Relaxed structures from a DFT study of Mo(CH3C(CH2)(CH3)N)((CH3)3CN) adsorbed on Mo/N-terminated β-Mo2N(001)

They can include metastable forms and reference structures, such as a clean host or a free molecule. Learned potentials proposed many of the starting structures, and made any amorphous part.

A slab (C8H17Mo109N56), relaxed in rev-vdW-DF2 with the first 108 atoms held:
190
Lattice="12.7318 0 0 0 12.7318 0 0 0 27.5" pbc="T T F"
Mo 2.132 0 6
Mo 6.376 0 6
Mo 10.62 0 6
Mo 2.132 4.244 6
Mo 6.376 4.244 6
Mo 10.62 4.244 6
Mo 2.132 8.488 6
Mo 6.376 8.488 6
Mo 10.62 8.488 6
N 0.01 0 6.094
N 4.254 0 6.094
N 8.498 0 6.094
N 0.01 4.244 6.094
N 4.254 4.244 6.094
N 8.498 4.244 6.094
N 0.01 8.488 6.094
N 4.254 8.488 6.094
N 8.498 8.488 6.094
Mo 0.01 2.122 6.189
Mo 4.254 2.122 6.189
Mo 8.498 2.122 6.189
Mo 0.01 6.366 6.189
Mo 4.254 6.366 6.189
Mo 8.498 6.366 6.189
Mo 0.01 10.61 6.189
Mo 4.254 10.61 6.189
Mo 8.498 10.61 6.189
Mo 2.132 2.122 7.997
Mo 6.376 2.122 7.997
Mo 10.62 2.122 7.997
Mo 2.132 6.366 7.997
Mo 6.376 6.366 7.997
Mo 10.62 6.366 7.997
Mo 2.132 10.61 7.997
Mo 6.376 10.61 7.997
Mo 10.62 10.61 7.997
N 2.132 0 8.091
N 6.376 0 8.091
N 10.62 0 8.091
N 2.132 4.244 8.091
N 6.376 4.244 8.091
N 10.62 4.244 8.091
N 2.132 8.488 8.091
N 6.376 8.488 8.091
N 10.62 8.488 8.091
Mo 0.01 0 8.185
Mo 4.254 0 8.185
Mo 8.498 0 8.185
Mo 0.01 4.244 8.185
Mo 4.254 4.244 8.185
Mo 8.498 4.244 8.185
Mo 0.01 8.488 8.185
Mo 4.254 8.488 8.185
Mo 8.498 8.488 8.185
Mo 0.01 2.122 9.993
Mo 4.254 2.122 9.993
Mo 8.498 2.122 9.993
Mo 0.01 6.366 9.993
Mo 4.254 6.366 9.993
Mo 8.498 6.366 9.993
Mo 0.01 10.61 9.993
Mo 4.254 10.61 9.993
Mo 8.498 10.61 9.993
N 2.132 2.122 10.088
N 6.376 2.122 10.088
N 10.62 2.122 10.088
N 2.132 6.366 10.088
N 6.376 6.366 10.088
N 10.62 6.366 10.088
N 2.132 10.61 10.088
N 6.376 10.61 10.088
N 10.62 10.61 10.088
Mo 2.132 0 10.182
Mo 6.376 0 10.182
Mo 10.62 0 10.182
Mo 2.132 4.244 10.182
Mo 6.376 4.244 10.182
Mo 10.62 4.244 10.182
Mo 2.132 8.488 10.182
Mo 6.376 8.488 10.182
Mo 10.62 8.488 10.182
Mo 0.01 0 11.99
Mo 4.254 0 11.99
Mo 8.498 0 11.99
Mo 0.01 4.244 11.99
Mo 4.254 4.244 11.99
Mo 8.498 4.244 11.99
Mo 0.01 8.488 11.99
Mo 4.254 8.488 11.99
Mo 8.498 8.488 11.99
N 0.01 2.122 12.084
N 4.254 2.122 12.084
N 8.498 2.122 12.084
N 0.01 6.366 12.084
N 4.254 6.366 12.084
N 8.498 6.366 12.084
N 0.01 10.61 12.084
N 4.254 10.61 12.084
N 8.498 10.61 12.084
Mo 2.132 2.122 12.178
Mo 6.376 2.122 12.178
Mo 10.62 2.122 12.178
Mo 2.132 6.366 12.178
Mo 6.376 6.366 12.178
Mo 10.62 6.366 12.178
Mo 2.132 10.61 12.178
Mo 6.376 10.61 12.178
Mo 10.62 10.61 12.178
N 0.01 0.003 14.045
N 0.013 4.236 14.037
N 4.254 4.236 14.021
N 0.011 8.502 14.044
N 8.496 0.004 14.056
Mo 10.615 0.001 14.14
Mo 2.132 4.217 14.089
Mo 10.645 4.221 14.129
N 8.501 4.253 14.052
Mo 2.111 8.531 14.117
N 4.253 8.478 14.053
N 8.503 8.484 14.053
Mo 10.642 8.512 14.115
Mo 2.139 12.721 14.141
N 4.256 12.726 14.055
Mo 6.374 12.727 14.143
Mo 0.01 2.117 14.247
Mo 6.352 4.25 14.166
Mo 0.002 6.371 14.242
Mo 6.38 8.467 14.162
Mo 4.234 2.14 14.264
Mo 8.512 2.129 14.263
Mo 4.304 6.354 14.266
Mo 8.439 6.369 14.26
Mo 0.013 10.624 14.252
Mo 4.227 10.608 14.261
Mo 8.52 10.611 14.259
Mo 0.012 0.007 16.034
Mo 2.127 2.119 15.956
Mo 6.381 2.111 15.96
Mo 10.616 2.112 15.969
Mo 6.375 6.373 15.97
Mo 4.266 8.529 16.045
Mo 2.134 10.618 15.974
Mo 6.376 10.623 15.959
Mo 10.617 10.61 15.971
Mo 4.244 0.016 16.05
Mo 8.508 -0.001 16.051
Mo 8.489 4.234 16.057
Mo 12.71 4.355 16.089
Mo 2.135 6.339 16.053
Mo 10.613 6.376 16.09
Mo 0.034 8.37 16.108
Mo 8.473 8.519 16.053
N 2.138 4.175 16.184
Mo 4.279 4.3 16.152
N 10.6 8.549 16.243
N 2.125 0.002 16.315
N 6.391 4.236 16.313
N 10.592 4.186 16.252
N 2.167 8.547 16.254
N 6.369 8.492 16.339
N 6.376 12.73 16.302
N 10.628 12.73 16.309
Mo 0.059 6.381 17.834
N 1.961 6.153 18.082
N 10.89 6.341 18.135
C 4.253 5.085 18.236
H 8.407 5.079 18.247
H 4.95 5.958 18.238
H 8.446 7.506 18.469
H 2.043 3.541 18.844
H 9.723 4.034 18.939
H 4.763 4.319 18.853
C 2.955 5.522 18.968
C 9.106 4.928 19.105
C 9.981 6.184 19.263
C 9.089 7.433 19.371
H 9.703 8.342 19.442
C 2.296 4.287 19.612
H 3.711 7.461 19.609
H 8.468 4.766 19.988
H 1.367 4.574 20.133
C 3.3 6.547 20.065
H 8.422 7.376 20.246
H 2.975 3.821 20.344
H 11.465 5.145 20.476
C 10.829 6.043 20.541
H 2.4 6.826 20.638
H 11.472 6.93 20.666
H 4.049 6.134 20.758
H 10.198 5.95 21.438

A slab (C8H17Mo109N56), relaxed in rev-vdW-DF2 with the first 108 atoms held:
190
Lattice="12.7318 0 0 0 12.7318 0 0 0 27.5" pbc="T T F"
Mo 2.132 0 6
Mo 6.376 0 6
Mo 10.62 0 6
Mo 2.132 4.244 6
Mo 6.376 4.244 6
Mo 10.62 4.244 6
Mo 2.132 8.488 6
Mo 6.376 8.488 6
Mo 10.62 8.488 6
N 0.01 0 6.094
N 4.254 0 6.094
N 8.498 0 6.094
N 0.01 4.244 6.094
N 4.254 4.244 6.094
N 8.498 4.244 6.094
N 0.01 8.488 6.094
N 4.254 8.488 6.094
N 8.498 8.488 6.094
Mo 0.01 2.122 6.189
Mo 4.254 2.122 6.189
Mo 8.498 2.122 6.189
Mo 0.01 6.366 6.189
Mo 4.254 6.366 6.189
Mo 8.498 6.366 6.189
Mo 0.01 10.61 6.189
Mo 4.254 10.61 6.189
Mo 8.498 10.61 6.189
Mo 2.132 2.122 7.997
Mo 6.376 2.122 7.997
Mo 10.62 2.122 7.997
Mo 2.132 6.366 7.997
Mo 6.376 6.366 7.997
Mo 10.62 6.366 7.997
Mo 2.132 10.61 7.997
Mo 6.376 10.61 7.997
Mo 10.62 10.61 7.997
N 2.132 0 8.091
N 6.376 0 8.091
N 10.62 0 8.091
N 2.132 4.244 8.091
N 6.376 4.244 8.091
N 10.62 4.244 8.091
N 2.132 8.488 8.091
N 6.376 8.488 8.091
N 10.62 8.488 8.091
Mo 0.01 0 8.185
Mo 4.254 0 8.185
Mo 8.498 0 8.185
Mo 0.01 4.244 8.185
Mo 4.254 4.244 8.185
Mo 8.498 4.244 8.185
Mo 0.01 8.488 8.185
Mo 4.254 8.488 8.185
Mo 8.498 8.488 8.185
Mo 0.01 2.122 9.993
Mo 4.254 2.122 9.993
Mo 8.498 2.122 9.993
Mo 0.01 6.366 9.993
Mo 4.254 6.366 9.993
Mo 8.498 6.366 9.993
Mo 0.01 10.61 9.993
Mo 4.254 10.61 9.993
Mo 8.498 10.61 9.993
N 2.132 2.122 10.088
N 6.376 2.122 10.088
N 10.62 2.122 10.088
N 2.132 6.366 10.088
N 6.376 6.366 10.088
N 10.62 6.366 10.088
N 2.132 10.61 10.088
N 6.376 10.61 10.088
N 10.62 10.61 10.088
Mo 2.132 0 10.182
Mo 6.376 0 10.182
Mo 10.62 0 10.182
Mo 2.132 4.244 10.182
Mo 6.376 4.244 10.182
Mo 10.62 4.244 10.182
Mo 2.132 8.488 10.182
Mo 6.376 8.488 10.182
Mo 10.62 8.488 10.182
Mo 0.01 0 11.99
Mo 4.254 0 11.99
Mo 8.498 0 11.99
Mo 0.01 4.244 11.99
Mo 4.254 4.244 11.99
Mo 8.498 4.244 11.99
Mo 0.01 8.488 11.99
Mo 4.254 8.488 11.99
Mo 8.498 8.488 11.99
N 0.01 2.122 12.084
N 4.254 2.122 12.084
N 8.498 2.122 12.084
N 0.01 6.366 12.084
N 4.254 6.366 12.084
N 8.498 6.366 12.084
N 0.01 10.61 12.084
N 4.254 10.61 12.084
N 8.498 10.61 12.084
Mo 2.132 2.122 12.178
Mo 6.376 2.122 12.178
Mo 10.62 2.122 12.178
Mo 2.132 6.366 12.178
Mo 6.376 6.366 12.178
Mo 10.62 6.366 12.178
Mo 2.132 10.61 12.178
Mo 6.376 10.61 12.178
Mo 10.62 10.61 12.178
N 4.253 4.242 14.042
N 8.501 4.249 14.016
N 8.499 8.491 14.043
N 8.499 12.73 14.032
N 0.011 0.005 14.054
N 4.253 0.003 14.05
Mo 10.601 0.009 14.123
N 0.018 4.241 14.055
Mo 6.381 4.247 14.053
Mo 10.608 4.24 14.109
N 0.009 8.488 14.061
Mo 2.133 8.482 14.142
N 4.256 8.487 14.058
Mo 6.37 8.503 14.138
Mo 6.393 12.722 14.108
Mo 2.132 0.011 14.159
Mo 0.061 2.122 14.235
Mo 4.185 2.12 14.234
Mo 8.499 2.12 14.246
Mo 2.135 4.233 14.16
Mo 10.624 8.492 14.154
Mo 4.247 6.361 14.262
Mo 8.486 6.369 14.27
Mo 12.728 6.366 14.265
Mo 4.278 10.612 14.267
Mo 8.485 10.614 14.267
Mo 12.725 10.615 14.261
Mo 4.211 0.001 16.048
Mo 2.121 2.119 15.974
Mo 4.195 4.229 16.039
Mo 2.131 6.369 15.963
Mo 10.624 6.376 15.963
Mo 8.497 8.504 16.025
Mo 2.132 10.606 15.959
Mo 6.381 10.608 15.989
Mo 10.625 10.62 15.974
Mo 6.497 2.126 16.057
Mo 10.472 2.131 16.095
Mo 0.029 4.245 16.051
N 6.319 4.231 16.145
Mo 8.514 4.184 16.138
Mo 6.451 6.323 16.061
Mo 0.009 8.504 16.057
Mo 4.249 8.498 16.051
Mo 0.029 12.724 16.053
Mo 8.49 0.052 16.184
N 10.659 4.289 16.236
N 6.324 12.707 16.217
N 10.655 12.712 16.248
N 2.122 0.003 16.348
N 2.131 8.486 16.31
N 6.378 8.49 16.298
N 10.614 8.5 16.319
N 2.115 4.235 16.357
Mo 8.458 2.204 17.936
N 8.418 0.297 18.216
N 8.277 4.116 18.162
H 9.362 6.627 18.178
C 6.675 6.047 18.271
H 7.088 10.616 18.304
H 5.731 5.518 18.508
H 9.554 10.593 18.582
H 6.601 7.041 18.751
C 7.845 5.268 18.952
H 6.082 11.932 19.022
C 9.055 6.197 19.155
C 6.963 11.293 19.181
C 8.234 12.14 19.357
C 9.461 11.223 19.487
H 9.91 5.648 19.577
H 10.38 11.819 19.59
H 8.8 7.037 19.82
H 6.787 10.646 20.055
H 6.553 4.05 20.206
C 7.388 4.756 20.332
H 9.366 10.554 20.358
H 7.214 0.936 20.533
C 8.092 0.275 20.622
H 8.994 0.895 20.757
H 8.216 4.238 20.846
H 7.047 5.585 20.97
H 7.965 12.391 21.524

A slab (C8H17Mo109N56), relaxed in rev-vdW-DF2 with the first 108 atoms held:
190
Lattice="12.7318 0 0 0 12.7318 0 0 0 27.5" pbc="T T F"
Mo 2.132 0 6
Mo 6.376 0 6
Mo 10.62 0 6
Mo 2.132 4.244 6
Mo 6.376 4.244 6
Mo 10.62 4.244 6
Mo 2.132 8.488 6
Mo 6.376 8.488 6
Mo 10.62 8.488 6
N 0.01 0 6.094
N 4.254 0 6.094
N 8.498 0 6.094
N 0.01 4.244 6.094
N 4.254 4.244 6.094
N 8.498 4.244 6.094
N 0.01 8.488 6.094
N 4.254 8.488 6.094
N 8.498 8.488 6.094
Mo 0.01 2.122 6.189
Mo 4.254 2.122 6.189
Mo 8.498 2.122 6.189
Mo 0.01 6.366 6.189
Mo 4.254 6.366 6.189
Mo 8.498 6.366 6.189
Mo 0.01 10.61 6.189
Mo 4.254 10.61 6.189
Mo 8.498 10.61 6.189
Mo 2.132 2.122 7.997
Mo 6.376 2.122 7.997
Mo 10.62 2.122 7.997
Mo 2.132 6.366 7.997
Mo 6.376 6.366 7.997
Mo 10.62 6.366 7.997
Mo 2.132 10.61 7.997
Mo 6.376 10.61 7.997
Mo 10.62 10.61 7.997
N 2.132 0 8.091
N 6.376 0 8.091
N 10.62 0 8.091
N 2.132 4.244 8.091
N 6.376 4.244 8.091
N 10.62 4.244 8.091
N 2.132 8.488 8.091
N 6.376 8.488 8.091
N 10.62 8.488 8.091
Mo 0.01 0 8.185
Mo 4.254 0 8.185
Mo 8.498 0 8.185
Mo 0.01 4.244 8.185
Mo 4.254 4.244 8.185
Mo 8.498 4.244 8.185
Mo 0.01 8.488 8.185
Mo 4.254 8.488 8.185
Mo 8.498 8.488 8.185
Mo 0.01 2.122 9.993
Mo 4.254 2.122 9.993
Mo 8.498 2.122 9.993
Mo 0.01 6.366 9.993
Mo 4.254 6.366 9.993
Mo 8.498 6.366 9.993
Mo 0.01 10.61 9.993
Mo 4.254 10.61 9.993
Mo 8.498 10.61 9.993
N 2.132 2.122 10.088
N 6.376 2.122 10.088
N 10.62 2.122 10.088
N 2.132 6.366 10.088
N 6.376 6.366 10.088
N 10.62 6.366 10.088
N 2.132 10.61 10.088
N 6.376 10.61 10.088
N 10.62 10.61 10.088
Mo 2.132 0 10.182
Mo 6.376 0 10.182
Mo 10.62 0 10.182
Mo 2.132 4.244 10.182
Mo 6.376 4.244 10.182
Mo 10.62 4.244 10.182
Mo 2.132 8.488 10.182
Mo 6.376 8.488 10.182
Mo 10.62 8.488 10.182
Mo 0.01 0 11.99
Mo 4.254 0 11.99
Mo 8.498 0 11.99
Mo 0.01 4.244 11.99
Mo 4.254 4.244 11.99
Mo 8.498 4.244 11.99
Mo 0.01 8.488 11.99
Mo 4.254 8.488 11.99
Mo 8.498 8.488 11.99
N 0.01 2.122 12.084
N 4.254 2.122 12.084
N 8.498 2.122 12.084
N 0.01 6.366 12.084
N 4.254 6.366 12.084
N 8.498 6.366 12.084
N 0.01 10.61 12.084
N 4.254 10.61 12.084
N 8.498 10.61 12.084
Mo 2.132 2.122 12.178
Mo 6.376 2.122 12.178
Mo 10.62 2.122 12.178
Mo 2.132 6.366 12.178
Mo 6.376 6.366 12.178
Mo 10.62 6.366 12.178
Mo 2.132 10.61 12.178
Mo 6.376 10.61 12.178
Mo 10.62 10.61 12.178
N 4.256 4.237 14.049
N 8.498 4.256 14.045
N 8.498 8.487 14.045
N 4.25 12.726 14.018
N 8.495 12.72 14.034
N 0.005 0.007 14.056
N 0.005 4.239 14.054
Mo 6.393 4.287 14.104
Mo 10.596 4.265 14.128
N 0.013 8.491 14.055
Mo 2.136 8.488 14.146
N 4.252 8.489 14.058
Mo 6.367 8.476 14.143
Mo 10.625 8.488 14.14
Mo 6.378 12.7 14.067
Mo 10.593 12.709 14.134
Mo 2.158 0.007 14.179
Mo 8.517 2.123 14.237
Mo 2.135 4.23 14.158
Mo 8.497 10.6 14.246
Mo 0.056 2.124 14.255
Mo 4.199 2.101 14.267
Mo 4.276 6.361 14.267
Mo 8.492 6.377 14.252
Mo 12.722 6.366 14.259
Mo 4.27 10.639 14.28
Mo 12.73 10.616 14.263
Mo 6.393 10.604 15.946
Mo 2.104 2.127 15.963
Mo 6.384 2.105 16.014
Mo 2.127 6.381 15.961
Mo 6.373 6.368 15.971
Mo 10.621 6.369 15.972
Mo 8.493 8.489 16.034
Mo 2.125 10.607 15.968
Mo 10.623 10.598 15.972
Mo 8.532 0.107 16.089
Mo 10.621 2.124 16.104
Mo 8.491 4.121 16.103
Mo 4.23 4.245 16.051
Mo 0.022 4.268 16.052
Mo 0.004 8.487 16.051
Mo 4.264 8.496 16.052
Mo 0.031 12.722 16.057
Mo 4.24 0.073 16.176
N 6.343 4.298 16.229
N 6.377 12.664 16.153
N 2.127 0.007 16.346
N 2.124 4.252 16.326
N 10.638 4.303 16.26
N 2.133 8.493 16.305
N 6.382 8.487 16.317
N 10.613 8.485 16.307
N 10.659 12.67 16.26
Mo 8.427 2.104 17.837
N 6.519 1.967 18.058
N 10.327 2.096 18.148
H 3.962 3.043 18.058
H 0.073 0.861 18.311
C 4.563 0.425 18.356
H 0.037 3.299 18.462
H 5.098 12.23 18.643
H 3.591 0.396 18.884
C 5.378 1.633 18.911
C 4.48 2.877 19.033
H 11.502 12.575 19.047
C 12.114 0.747 19.179
C 11.23 2.001 19.287
H 5.067 3.769 19.297
C 12.111 3.259 19.356
H 11.491 4.167 19.38
H 3.685 2.728 19.781
H 0.019 0.623 20.069
H 6.618 0.444 20.243
H 0.033 3.244 20.242
C 5.928 1.299 20.313
H 9.735 1.004 20.523
C 10.371 1.903 20.563
H 6.473 2.163 20.732
H 9.727 2.793 20.651
H 5.115 1.031 21.004
H 10.994 1.842 21.468
